Relaxed point defects in NdAsO4 (P21/c)

Each is one defect in a periodic cell, named by the atoms that it adds and removes. Nearby atoms may have rearranged, and its site needn't be the most stable one. Unless it was free, the lattice is the bulk crystal's, which may come from another functional.

Mn in place of one As atom (As11MnNd12O48, charge +2), loosely relaxed in r2SCAN:
72
Lattice="-6.6911 7.1266 0.0119 -1.789 -7.1266 -6.6937 -4.9021 -7.1266 6.7056" pbc="T T T"
O -8.32 -1.132 -5.936
As -7.403 -2.44 -5.348
O -4.193 -7.174 -4.968
Nd -1.948 -6.121 -4.805
As -5.355 -5.977 -4.671
O -4.434 -4.68 -4.064
O -6.336 -2.089 -4.089
O -6.504 -6.357 -3.477
O -6.492 0.725 -3.515
O -8.703 -0.795 -3.2
O -4.044 -2.45 -2.652
O -8.867 -5.107 -2.561
O -2.164 -5.038 -2.646
O -4.106 -9.587 -2.548
Nd -6.558 -8.202 -1.974
As -9.842 -1.16 -1.996
As -3.134 -1.148 -2.041
Nd -6.562 -1.081 -1.87
O -4.316 -7.095 -1.69
O -4.307 0.033 -1.73
O -6.646 3.628 -1.694
O -6.588 -10.656 -1.597
O -6.641 -3.55 -1.599
Nd -11.055 -4.73 -1.522
Nd -4.384 -4.645 -1.478
Nd -4.405 2.47 -1.452
As -7.803 2.427 -1.351
As -7.813 -4.737 -1.29
O -2.076 -1.493 -0.769
O -6.861 1.142 -0.754
O -8.707 -8.688 -0.749
O -6.929 -6.053 -0.674
O -8.795 -1.509 -0.721
O -2.255 -4.324 -0.164
O -8.964 -4.287 -0.112
O -8.867 -11.44 -0.019
O -4.438 -2.783 0.09
O -4.472 4.324 0.138
O -11.173 -2.846 0.208
O -6.556 -1.153 0.734
O -6.317 -8.218 0.769
O -4.666 -5.608 0.786
O -11.343 -5.534 0.778
O -4.632 1.505 0.764
Mn -5.506 -9.497 1.332
As -5.55 -2.405 1.3
Nd -2.317 -2.494 1.447
Nd -9.132 -9.605 1.518
Nd -8.792 -2.465 1.512
O -6.782 3.507 1.647
O -6.58 -10.646 1.69
O -9.087 -7.136 1.676
O -6.7 -3.598 1.682
O -9.112 -0.065 1.708
Nd -6.846 1.076 1.885
Nd -6.854 -5.973 1.963
As -3.576 -5.994 2.014
As -10.257 -5.949 2.015
O -9.334 -4.656 2.633
O -11.247 -2.011 2.584
O -4.493 -2.04 2.557
O -9.332 2.421 2.625
O -4.683 -6.434 3.232
O -6.889 -7.88 3.469
O -6.928 -0.809 3.458
O -8.981 -2.454 4.093
O -7.077 -5.024 4.175
As -8.019 -1.189 4.708
Nd -11.462 -1.038 4.951
O -9.17 0 5.074
As -5.993 -4.688 5.426
O -5.082 -6.006 6.002

Mn in place of one As atom (As11MnNd12O48, atomic moments summing to 1.9 μB), relaxed in r2SCAN:
72
Lattice="-6.6911 7.1266 0.0119 -1.789 -7.1266 -6.6937 -4.9021 -7.1266 6.7056" pbc="T T T"
O -8.28 -1.116 -5.96
As -7.361 -2.415 -5.359
O -4.183 -7.162 -4.983
Nd -1.925 -6.056 -4.814
As -5.351 -5.976 -4.658
O -4.43 -4.679 -4.06
O -6.293 -2.059 -4.101
O -6.484 -6.37 -3.455
O -6.488 0.748 -3.464
O -8.685 -0.765 -3.206
O -4.057 -9.575 -2.609
O -8.875 -5.073 -2.568
O -2.18 -5.07 -2.587
O -4.043 -2.454 -2.616
As -9.819 -1.154 -2.003
As -3.123 -1.155 -2.017
Nd -6.538 -8.217 -1.864
Nd -6.548 -1.083 -1.865
O -4.292 -7.091 -1.691
O -4.293 0.029 -1.694
O -6.633 -10.667 -1.649
O -6.64 -3.534 -1.63
O -6.634 3.596 -1.642
Nd -4.381 -4.643 -1.46
Nd -4.381 2.479 -1.456
Nd -11.077 -4.649 -1.445
As -7.809 -4.718 -1.307
As -7.802 2.411 -1.316
O -8.743 -8.648 -0.75
O -2.055 -1.513 -0.759
O -6.889 -6.014 -0.705
O -8.752 -1.515 -0.746
O -6.877 1.117 -0.716
O -8.928 -11.455 -0.103
O -8.952 -4.324 -0.111
O -2.245 -4.323 -0.125
O -11.157 -2.784 0.15
O -4.451 -2.807 0.134
O -4.437 4.316 0.133
O -6.498 -8.24 0.726
O -6.489 -1.101 0.732
O -11.319 -5.615 0.785
O -4.636 -5.613 0.776
O -4.629 1.508 0.778
Mn -5.597 -9.532 1.345
As -5.587 -2.408 1.336
Nd -8.983 -9.614 1.489
Nd -9.043 -2.488 1.481
Nd -2.316 -2.488 1.472
O -6.745 -10.736 1.649
O -9.082 -7.159 1.721
O -6.76 -3.588 1.655
O -9.087 -0.035 1.717
O -6.745 3.529 1.653
Nd -6.833 -6.039 1.898
Nd -6.83 1.075 1.894
As -10.254 -5.977 2.045
As -3.562 -5.975 2.028
O -9.336 -4.68 2.648
O -11.198 -2.052 2.591
O -4.512 -2.057 2.592
O -9.334 2.448 2.642
O -4.695 -6.379 3.229
O -6.893 -7.884 3.487
O -6.89 -0.76 3.491
O -7.085 -5.076 4.131
O -8.967 -2.441 4.092
As -8.027 -1.154 4.688
Nd -11.446 -1.082 4.843
O -9.191 0.033 5.017
As -6.01 -4.721 5.384
O -5.085 -6.017 5.98

Mn in place of one As atom (As11MnNd12O48, charge -2, atomic moments summing to 3.8 μB), loosely relaxed in r2SCAN:
72
Lattice="-6.6911 7.1266 0.0119 -1.789 -7.1266 -6.6937 -4.9021 -7.1266 6.7056" pbc="T T T"
O -8.309 -1.125 -5.948
As -7.351 -2.4 -5.367
O -4.194 -7.146 -5.019
Nd -1.965 -5.957 -4.787
As -5.368 -5.982 -4.642
O -6.293 -2.032 -4.107
O -4.469 -4.693 -4.015
O -6.504 -6.411 -3.458
O -6.508 0.802 -3.451
O -8.684 -0.702 -3.161
O -3.932 -9.605 -2.704
O -8.873 -5.059 -2.565
O -4.103 -2.447 -2.572
O -2.211 -5.086 -2.501
As -9.803 -1.176 -1.958
As -3.133 -1.17 -2.015
Nd -6.54 -1.073 -1.897
O -6.654 -10.69 -1.661
Nd -6.539 -8.235 -1.729
O -4.294 -7.111 -1.71
O -6.643 -3.504 -1.651
O -4.275 0.04 -1.679
O -6.631 3.549 -1.581
Nd -4.353 2.496 -1.463
Nd -4.393 -4.648 -1.439
Nd -11.067 -4.528 -1.41
As -7.798 -4.695 -1.317
As -7.806 2.38 -1.257
O -2.041 -1.549 -0.787
O -8.803 -8.567 -0.75
O -6.816 -5.958 -0.748
O -8.655 -1.495 -0.749
O -6.883 1.077 -0.684
O -8.954 -11.441 -0.164
O -8.919 -4.36 -0.089
O -11.033 -2.507 -0.072
O -2.225 -4.352 -0.047
O -4.449 4.323 0.116
O -4.413 -2.845 0.178
O -6.755 -8.268 0.648
O -4.615 -5.662 0.75
O -6.401 -1.089 0.736
O -11.326 -5.501 0.807
O -4.632 1.524 0.785
Mn -5.605 -9.576 1.295
As -5.562 -2.424 1.369
Nd -8.853 -9.59 1.461
Nd -9.139 -2.475 1.475
Nd -2.278 -2.467 1.487
O -6.736 -3.61 1.641
O -9.139 -7.132 1.719
O -9.062 -0.007 1.727
O -6.718 3.519 1.668
O -6.925 -10.786 1.779
Nd -6.842 -6.148 1.814
Nd -6.809 1.061 1.895
As -3.569 -5.979 2.037
As -10.271 -5.927 2.06
O -4.489 -2.074 2.63
O -9.315 -4.675 2.677
O -11.065 -2.204 2.659
O -9.396 2.465 2.679
O -4.74 -6.423 3.181
O -6.936 -7.937 3.45
O -6.891 -0.745 3.481
O -7.079 -5.142 4.1
O -8.903 -2.474 4.113
Nd -11.424 -1.176 4.713
As -8.047 -1.122 4.663
O -9.235 0.06 4.942
As -6.017 -4.769 5.358
O -5.1 -6.05 5.974

Mn in place of one As atom (As11MnNd12O48, charge -4, atomic moments summing to 3.8 μB), loosely relaxed in r2SCAN:
72
Lattice="-6.6911 7.1266 0.0119 -1.789 -7.1266 -6.6937 -4.9021 -7.1266 6.7056" pbc="T T T"
O -8.298 -1.099 -5.892
As -7.344 -2.384 -5.324
O -4.233 -7.116 -5.157
Nd -2.036 -6.003 -4.718
As -5.371 -6.061 -4.359
O -4.521 -4.585 -4.069
O -6.281 -2.042 -4.07
O -6.863 -6.425 -3.531
O -6.52 0.761 -3.448
O -8.686 -0.682 -3.034
O -4.699 -6.642 -2.66
O -4.031 -9.458 -2.594
O -4.073 -2.432 -2.593
O -8.911 -4.961 -2.517
O -2.124 -4.983 -2.5
As -3.108 -1.168 -2.005
Nd -6.6 -1.14 -1.894
Nd -6.465 -8.155 -1.836
O -6.627 -10.689 -1.71
O -6.538 -3.614 -1.665
As -9.805 -1.052 -1.681
O -4.251 0.02 -1.63
Nd -4.317 -4.63 -1.531
O -6.557 3.574 -1.492
Nd -11.019 -4.445 -1.385
As -7.787 -4.699 -1.28
Nd -4.336 2.427 -1.305
As -7.752 2.416 -1.218
O -8.772 -8.502 -0.778
O -8.5 -1.988 -0.848
O -1.999 -1.605 -0.809
O -6.879 -6.03 -0.744
O -6.834 1.082 -0.702
O -8.915 -11.368 -0.212
O -8.851 -4.509 0.041
O -2.155 -4.363 0.013
O -10.965 -2.641 0.093
O -4.352 -2.828 0.197
O -4.436 4.359 0.16
O -6.683 -8.287 0.614
O -4.606 -5.694 0.655
O -6.383 -1.081 0.701
O -11.345 -5.555 0.809
O -4.582 1.54 0.929
As -5.536 -2.401 1.339
Mn -5.592 -9.588 1.368
Nd -8.857 -9.608 1.451
Nd -9.077 -2.522 1.502
O -6.68 -3.615 1.63
Nd -2.261 -2.383 1.596
O -9.094 -0.022 1.621
O -6.729 3.557 1.7
O -6.937 -10.803 1.789
O -9.14 -7.15 1.756
Nd -6.864 -6.164 1.753
Nd -6.833 1.099 1.843
As -3.576 -5.982 1.969
As -10.289 -5.942 2.074
O -4.499 -2.037 2.624
O -9.356 -4.686 2.719
O -11.048 -2.204 2.723
O -9.41 2.451 2.658
O -4.755 -6.432 3.104
O -7.037 -0.844 3.36
O -6.921 -7.922 3.45
O -7.085 -5.15 4.083
O -8.938 -2.536 4.218
Nd -11.398 -1.158 4.718
As -8.07 -1.152 4.66
O -9.247 0.053 4.919
As -6 -4.754 5.316
O -5.12 -6.051 5.951

Mn in place of one As atom (As11MnNd12O48, charge -3, atomic moments summing to 2.9 μB), loosely relaxed in r2SCAN:
72
Lattice="-6.6911 7.1266 0.0119 -1.789 -7.1266 -6.6937 -4.9021 -7.1266 6.7056" pbc="T T T"
O -8.344 -1.089 -5.922
As -7.365 -2.371 -5.391
O -4.263 -7.156 -5.125
Nd -2.004 -6.052 -4.711
As -5.389 -5.962 -4.692
O -6.262 -2.015 -4.177
O -4.388 -4.721 -4.116
O -6.584 -6.399 -3.577
O -6.535 0.706 -3.461
O -8.721 -0.759 -3.055
O -4.045 -2.42 -2.656
O -4.122 -9.46 -2.528
O -2.168 -4.986 -2.536
O -8.834 -4.915 -2.441
O -4.468 -6.935 -2.069
O -6.369 -3.647 -1.98
As -3.118 -1.152 -2.02
Nd -6.582 -1.224 -1.924
Nd -6.522 -8.119 -1.842
As -9.879 -1.026 -1.719
O -6.621 -10.683 -1.645
O -4.276 0.027 -1.64
O -6.619 3.588 -1.589
Nd -4.405 -4.676 -1.458
Nd -4.373 2.493 -1.477
Nd -10.946 -4.521 -1.373
As -7.763 -4.4 -1.188
As -7.794 2.407 -1.247
O -8.237 -2.671 -0.841
O -2.05 -1.589 -0.782
O -8.789 -8.51 -0.729
O -6.732 -5.786 -0.725
O -6.91 1.069 -0.699
O -2.185 -4.331 -0.014
O -4.495 4.406 0.046
O -8.876 -4.779 0.193
O -11.036 -2.789 0.227
O -4.413 -2.806 0.192
O -6.668 -8.31 0.713
O -4.557 -5.713 0.752
O -11.409 -5.635 0.809
O -6.437 -1.039 0.759
O -4.657 1.64 0.766
Nd -8.9 -9.586 1.435
Mn -5.601 -9.562 1.417
As -5.568 -2.365 1.357
Nd -9.049 -2.603 1.457
O -6.878 -10.77 1.633
O -6.706 -3.586 1.646
Nd -2.301 -2.449 1.585
Nd -6.874 -6.071 1.727
O -9.039 -0.064 1.72
O -6.73 3.569 1.673
O -9.114 -7.151 1.824
Nd -6.855 1.154 1.95
As -10.309 -5.971 2.053
As -3.53 -6.019 2.054
O -4.519 -2.056 2.646
O -11.1 -1.998 2.623
O -9.495 -4.644 2.748
O -9.292 2.408 2.675
O -4.708 -6.365 3.22
O -6.882 -7.855 3.493
O -6.896 -0.683 3.509
O -7.091 -5.065 4.048
O -8.884 -2.451 4.09
As -8.048 -1.098 4.681
Nd -11.465 -1.076 4.811
O -9.243 0.074 4.96
As -6.029 -4.721 5.324
O -5.233 -6.062 5.99
O -7.199 -4.228 6.465

Mn in place of one As atom (As11MnNd12O48, charge -1, atomic moments summing to 2.9 μB), loosely relaxed in r2SCAN:
72
Lattice="-6.6911 7.1266 0.0119 -1.789 -7.1266 -6.6937 -4.9021 -7.1266 6.7056" pbc="T T T"
O -8.276 -1.111 -5.966
As -7.351 -2.404 -5.363
O -4.192 -7.159 -4.992
Nd -1.946 -6.019 -4.824
As -5.36 -5.979 -4.645
O -6.292 -2.049 -4.1
O -4.451 -4.684 -4.038
O -6.499 0.767 -3.453
O -6.491 -6.393 -3.447
O -8.688 -0.745 -3.206
O -4.026 -9.578 -2.624
O -8.87 -5.061 -2.564
O -2.19 -5.075 -2.566
O -4.055 -2.451 -2.594
As -9.809 -1.152 -1.998
As -3.12 -1.162 -2.005
Nd -6.537 -1.084 -1.882
Nd -6.546 -8.239 -1.795
O -6.651 -10.679 -1.662
O -4.29 -7.1 -1.682
O -4.283 0.031 -1.684
O -6.638 3.586 -1.65
O -6.63 -3.536 -1.627
Nd -4.376 -4.643 -1.452
Nd -4.374 2.486 -1.464
Nd -11.075 -4.59 -1.403
As -7.797 -4.722 -1.305
As -7.801 2.402 -1.306
O -8.775 -8.612 -0.762
O -8.711 -1.507 -0.761
O -2.046 -1.525 -0.755
O -6.862 -6.016 -0.717
O -6.873 1.11 -0.711
O -8.968 -11.453 -0.159
O -8.923 -4.355 -0.09
O -2.232 -4.33 -0.106
O -11.08 -2.717 0.133
O -4.444 4.316 0.123
O -4.429 -2.825 0.158
O -6.697 -8.335 0.742
O -6.452 -1.1 0.729
O -11.325 -5.596 0.795
O -4.619 -5.643 0.764
O -4.634 1.511 0.787
Mn -5.606 -9.579 1.385
As -5.577 -2.419 1.351
Nd -8.902 -9.603 1.452
Nd -9.083 -2.466 1.471
Nd -2.305 -2.481 1.484
O -6.878 -10.799 1.609
O -6.744 -3.608 1.645
O -9.096 -7.14 1.737
O -9.055 0.002 1.715
O -6.735 3.534 1.655
Nd -6.82 -6.109 1.862
Nd -6.818 1.076 1.897
As -3.555 -5.966 2.038
As -10.262 -5.957 2.058
O -4.508 -2.062 2.612
O -11.093 -1.982 2.577
O -9.36 -4.657 2.666
O -9.353 2.473 2.656
O -4.703 -6.365 3.221
O -6.889 -7.906 3.496
O -6.89 -0.755 3.481
O -7.089 -5.107 4.097
O -8.958 -2.444 4.105
As -8.042 -1.134 4.669
Nd -11.424 -1.099 4.791
O -9.203 0.062 4.984
As -6.025 -4.742 5.358
O -5.103 -6.03 5.97

Mn in place of one As atom (As11MnNd12O48, charge +1, atomic moments summing to 1 μB), loosely relaxed in r2SCAN:
72
Lattice="-6.6911 7.1266 0.0119 -1.789 -7.1266 -6.6937 -4.9021 -7.1266 6.7056" pbc="T T T"
O -8.293 -1.124 -5.954
As -7.377 -2.428 -5.357
O -4.186 -7.164 -4.972
Nd -1.926 -6.091 -4.814
As -5.355 -5.975 -4.663
O -4.443 -4.675 -4.055
O -6.314 -2.08 -4.093
O -6.499 -6.366 -3.468
O -6.487 0.727 -3.495
O -8.699 -0.787 -3.212
O -4.098 -9.572 -2.568
O -8.872 -5.084 -2.567
O -2.17 -5.061 -2.617
O -4.036 -2.452 -2.637
As -9.834 -1.151 -2.002
As -3.128 -1.148 -2.03
Nd -6.552 -8.207 -1.929
Nd -6.558 -1.084 -1.868
O -4.306 -7.086 -1.69
O -4.304 0.029 -1.71
O -6.64 3.613 -1.673
O -6.609 -10.659 -1.619
O -6.639 -3.546 -1.611
Nd -11.067 -4.694 -1.485
Nd -4.379 -4.638 -1.47
Nd -4.394 2.473 -1.452
As -7.813 -4.728 -1.299
As -7.803 2.421 -1.335
O -8.721 -8.682 -0.752
O -2.065 -1.499 -0.764
O -6.921 -6.041 -0.688
O -8.773 -1.503 -0.739
O -6.866 1.134 -0.737
O -8.961 -4.3 -0.115
O -2.252 -4.318 -0.148
O -8.883 -11.461 -0.046
O -4.453 -2.779 0.106
O -4.447 4.316 0.136
O -11.15 -2.829 0.2
O -6.386 -8.227 0.744
O -6.547 -1.132 0.738
O -11.323 -5.581 0.78
O -4.653 -5.588 0.784
O -4.632 1.504 0.77
Mn -5.555 -9.518 1.33
As -5.578 -2.404 1.317
Nd -9.061 -9.615 1.51
Nd -8.923 -2.478 1.496
Nd -2.316 -2.485 1.457
O -6.763 3.521 1.643
O -6.664 -10.681 1.698
O -9.078 -7.157 1.694
O -6.737 -3.593 1.672
O -9.108 -0.047 1.708
Nd -6.843 -5.998 1.932
Nd -6.844 1.079 1.889
As -10.249 -5.972 2.026
As -3.57 -5.975 2.019
O -9.321 -4.683 2.641
O -11.23 -2.071 2.593
O -4.508 -2.045 2.57
O -9.325 2.44 2.631
O -4.688 -6.397 3.229
O -6.891 -7.869 3.481
O -6.912 -0.782 3.476
O -8.977 -2.449 4.093
O -7.082 -5.044 4.159
As -8.022 -1.177 4.701
Nd -11.457 -1.058 4.888
O -9.178 0.013 5.048
As -5.997 -4.706 5.408
O -5.071 -6.011 5.986

Mn in place of one As atom (As11MnNd12O48, charge +2), loosely relaxed in HSE06:
72
Lattice="-6.6911 7.1266 0.0119 -1.789 -7.1266 -6.6937 -4.9021 -7.1266 6.7056" pbc="T T T"
O -8.307 -1.136 -5.938
As -7.424 -2.458 -5.349
Nd -4.271 -2.486 -5.192
O -4.174 -7.174 -4.961
Nd -1.906 -6.149 -4.789
As -5.343 -5.984 -4.68
O -4.463 -4.673 -4.062
O -6.364 -2.102 -4.089
O -6.506 -6.395 -3.513
O -6.486 0.692 -3.539
O -8.704 -0.771 -3.176
O -2.141 -5.033 -2.656
O -4.024 -2.452 -2.658
O -8.85 -5.098 -2.567
O -4.082 -9.595 -2.548
Nd -6.59 -8.192 -1.986
As -9.856 -1.154 -1.99
As -3.148 -1.138 -2.042
Nd -6.596 -1.059 -1.879
O -4.334 -7.095 -1.707
O -4.326 0.036 -1.741
O -6.628 3.635 -1.673
O -6.569 -10.654 -1.576
O -6.623 -3.557 -1.589
Nd -11.018 -4.724 -1.522
Nd -4.348 -4.633 -1.479
Nd -4.372 2.489 -1.45
As -7.79 2.439 -1.359
As -7.801 -4.734 -1.292
O -2.1 -1.48 -0.761
O -6.885 1.139 -0.753
O -8.73 -8.672 -0.749
O -6.955 -6.063 -0.67
O -8.809 -1.495 -0.716
O -2.257 -4.294 -0.196
O -8.962 -4.254 -0.14
O -8.875 -11.405 -0.031
O -4.434 -2.818 0.11
O -11.178 -2.863 0.243
O -4.476 4.298 0.161
O -6.539 -1.157 0.731
O -6.27 -8.233 0.777
O -11.323 -5.55 0.771
O -4.655 -5.621 0.788
O -4.615 1.496 0.752
Mn -5.5 -9.506 1.337
As -5.554 -2.415 1.297
Nd -2.351 -2.516 1.434
Nd -8.801 -2.474 1.49
O -6.807 3.5 1.632
O -6.576 -10.619 1.686
O -9.066 -7.136 1.696
O -6.72 -3.594 1.664
O -9.094 -0.068 1.721
Nd -6.816 1.063 1.889
As -10.243 -5.956 2.01
Nd -6.824 -5.977 1.989
As -3.569 -6.011 2.016
O -9.348 -4.651 2.63
O -4.508 -2.055 2.56
O -11.283 -2.036 2.591
O -9.36 2.417 2.635
O -4.689 -6.463 3.213
O -6.888 -7.842 3.5
O -6.922 -0.775 3.477
O -8.953 -2.455 4.079
O -7.053 -5.007 4.18
As -8.029 -1.177 4.703
Nd -11.508 -1.005 4.961
O -9.189 0.006 5.05
As -5.984 -4.669 5.442
O -5.11 -6.008 6.014

Mn in place of one As atom (As11MnNd12O48, charge +1, atomic moments summing to 1 μB), loosely relaxed in HSE06:
72
Lattice="-6.6911 7.1266 0.0119 -1.789 -7.1266 -6.6937 -4.9021 -7.1266 6.7056" pbc="T T T"
O -8.272 -1.12 -5.956
As -7.4 -2.442 -5.357
O -4.168 -7.166 -4.964
Nd -1.892 -6.118 -4.802
As -5.341 -5.986 -4.668
O -4.466 -4.671 -4.057
O -6.336 -2.091 -4.096
O -6.5 -6.401 -3.5
O -6.486 0.697 -3.518
O -8.697 -0.756 -3.184
O -4.071 -9.58 -2.568
O -8.858 -5.075 -2.57
O -2.148 -5.047 -2.625
O -4.013 -2.454 -2.642
As -9.848 -1.142 -2
As -3.141 -1.137 -2.031
Nd -6.581 -8.193 -1.943
Nd -6.594 -1.067 -1.874
O -4.323 -7.083 -1.702
O -4.321 0.034 -1.726
O -6.62 3.618 -1.657
O -6.593 -10.656 -1.601
O -6.623 -3.545 -1.601
Nd -11.038 -4.68 -1.481
Nd -4.35 -4.622 -1.469
Nd -4.358 2.49 -1.442
As -7.8 -4.72 -1.302
As -7.789 2.435 -1.339
O -2.086 -1.485 -0.761
O -8.739 -8.665 -0.748
O -6.947 -6.047 -0.686
O -8.791 -1.493 -0.735
O -6.894 1.13 -0.734
O -2.256 -4.286 -0.179
O -8.892 -11.428 -0.068
O -8.964 -4.272 -0.146
O -4.448 -2.815 0.132
O -11.147 -2.852 0.232
O -4.448 4.291 0.165
O -6.519 -1.126 0.736
O -6.346 -8.23 0.75
O -11.303 -5.596 0.778
O -4.638 -5.604 0.781
O -4.613 1.493 0.763
Mn -5.558 -9.528 1.331
As -5.588 -2.416 1.315
Nd -2.349 -2.504 1.45
Nd -9.097 -9.633 1.504
Nd -8.945 -2.498 1.484
O -6.787 3.513 1.63
O -6.664 -10.675 1.681
O -9.059 -7.16 1.712
O -6.758 -3.593 1.654
O -9.091 -0.052 1.721
Nd -6.809 -6.002 1.947
Nd -6.809 1.063 1.895
As -10.235 -5.983 2.027
As -3.562 -5.991 2.018
O -9.343 -4.678 2.642
O -11.252 -2.087 2.594
O -4.526 -2.062 2.573
O -9.354 2.437 2.636
O -4.692 -6.431 3.206
O -6.888 -7.836 3.507
O -6.908 -0.748 3.503
O -8.95 -2.448 4.089
O -7.062 -5.03 4.158
As -8.033 -1.161 4.703
Nd -11.496 -1.033 4.893
O -9.199 0.018 5.034
As -5.988 -4.691 5.413
O -5.096 -6.012 5.99

Mn in place of one As atom (As11MnNd12O48, atomic moments summing to 1.9 μB), loosely relaxed in HSE06:
72
Lattice="-6.6911 7.1266 0.0119 -1.789 -7.1266 -6.6937 -4.9021 -7.1266 6.7056" pbc="T T T"
O -8.255 -1.111 -5.962
As -7.375 -2.426 -5.36
O -4.165 -7.164 -4.974
Nd -1.894 -6.072 -4.808
As -5.338 -5.988 -4.662
O -4.455 -4.676 -4.059
O -6.311 -2.071 -4.1
O -6.486 -6.404 -3.485
O -6.489 0.718 -3.491
O -8.682 -0.732 -3.179
O -4.033 -9.578 -2.612
O -8.859 -5.061 -2.572
O -2.159 -5.056 -2.59
O -4.019 -2.457 -2.62
As -9.831 -1.144 -2.002
As -3.136 -1.144 -2.019
Nd -6.573 -8.198 -1.871
Nd -6.583 -1.068 -1.873
O -4.309 -7.09 -1.703
O -4.31 0.033 -1.712
O -6.616 -10.663 -1.635
O -6.624 -3.531 -1.615
O -6.616 3.599 -1.628
Nd -4.352 -4.624 -1.454
Nd -11.048 -4.63 -1.438
Nd -4.347 2.5 -1.448
As -7.798 -4.708 -1.31
As -7.79 2.423 -1.315
O -2.074 -1.499 -0.757
O -8.759 -8.637 -0.743
O -6.916 -6.019 -0.703
O -8.769 -1.503 -0.743
O -6.905 1.111 -0.713
O -2.251 -4.291 -0.153
O -8.934 -11.427 -0.13
O -8.956 -4.291 -0.14
O -11.155 -2.816 0.182
O -4.446 -2.838 0.162
O -4.432 4.29 0.161
O -6.462 -8.24 0.724
O -6.465 -1.098 0.732
O -11.299 -5.63 0.784
O -4.62 -5.626 0.773
O -4.611 1.497 0.771
Mn -5.609 -9.545 1.346
As -5.598 -2.419 1.335
Nd -9.014 -9.636 1.48
Nd -9.084 -2.503 1.474
Nd -2.347 -2.506 1.466
O -6.758 -10.735 1.635
O -6.779 -3.589 1.64
O -6.763 3.527 1.639
O -9.062 -7.164 1.737
O -9.071 -0.035 1.73
Nd -6.797 -6.058 1.907
Nd -6.796 1.059 1.902
As -10.238 -5.988 2.044
As -3.554 -5.987 2.029
O -9.358 -4.676 2.65
O -11.22 -2.068 2.59
O -4.531 -2.069 2.594
O -9.363 2.451 2.645
O -4.698 -6.411 3.206
O -6.889 -7.855 3.512
O -6.889 -0.728 3.518
O -7.066 -5.063 4.128
O -8.941 -2.444 4.091
As -8.037 -1.144 4.694
Nd -11.478 -1.063 4.837
O -9.207 0.035 5.008
As -5.998 -4.709 5.385
O -5.109 -6.02 5.981

Mn in place of one As atom (As11MnNd12O48, charge -1, atomic moments summing to 2.9 μB), loosely relaxed in HSE06:
72
Lattice="-6.6911 7.1266 0.0119 -1.789 -7.1266 -6.6937 -4.9021 -7.1266 6.7056" pbc="T T T"
O -8.248 -1.107 -5.963
As -7.359 -2.416 -5.361
O -4.174 -7.158 -4.979
Nd -1.917 -6.024 -4.82
As -5.35 -5.989 -4.644
O -6.307 -2.06 -4.095
O -4.478 -4.68 -4.033
O -6.495 -6.425 -3.473
O -6.504 0.737 -3.478
O -8.688 -0.709 -3.182
O -4.001 -9.578 -2.625
O -8.851 -5.051 -2.568
O -2.174 -5.059 -2.567
O -4.029 -2.453 -2.595
As -9.819 -1.138 -1.996
As -3.128 -1.15 -2.004
Nd -6.575 -1.069 -1.888
Nd -6.587 -8.217 -1.8
O -4.31 -7.099 -1.691
O -4.298 0.034 -1.702
O -6.63 -10.675 -1.648
O -6.615 -3.533 -1.613
O -6.622 3.589 -1.637
Nd -4.347 2.509 -1.46
Nd -11.039 -4.569 -1.395
Nd -4.351 -4.625 -1.446
As -7.787 -4.711 -1.305
As -7.79 2.415 -1.304
O -8.791 -8.601 -0.754
O -8.73 -1.492 -0.757
O -6.889 -6.021 -0.716
O -2.063 -1.51 -0.749
O -6.901 1.105 -0.708
O -8.972 -11.428 -0.192
O -8.929 -4.323 -0.119
O -2.241 -4.296 -0.135
O -4.424 -2.855 0.186
O -11.078 -2.757 0.164
O -4.434 4.289 0.152
O -6.673 -8.339 0.739
O -6.426 -1.098 0.73
O -4.605 -5.656 0.759
O -11.307 -5.61 0.792
O -4.614 1.5 0.782
Nd -8.915 -9.626 1.436
Mn -5.62 -9.595 1.386
As -5.588 -2.431 1.352
Nd -9.122 -2.48 1.463
Nd -2.335 -2.497 1.477
O -6.903 -10.803 1.593
O -6.756 -3.613 1.635
O -6.751 3.534 1.643
O -9.037 0.006 1.727
O -9.081 -7.143 1.753
Nd -6.791 -6.135 1.86
Nd -6.78 1.057 1.904
As -3.545 -5.973 2.033
As -10.252 -5.968 2.059
O -4.524 -2.074 2.614
O -11.11 -1.997 2.578
O -9.386 -4.653 2.669
O -9.382 2.478 2.656
O -4.705 -6.394 3.195
O -6.883 -7.878 3.519
O -6.89 -0.726 3.509
O -7.067 -5.097 4.093
O -8.931 -2.449 4.105
As -8.051 -1.126 4.674
Nd -11.451 -1.088 4.781
O -9.22 0.059 4.974
As -6.008 -4.731 5.356
O -5.126 -6.036 5.969
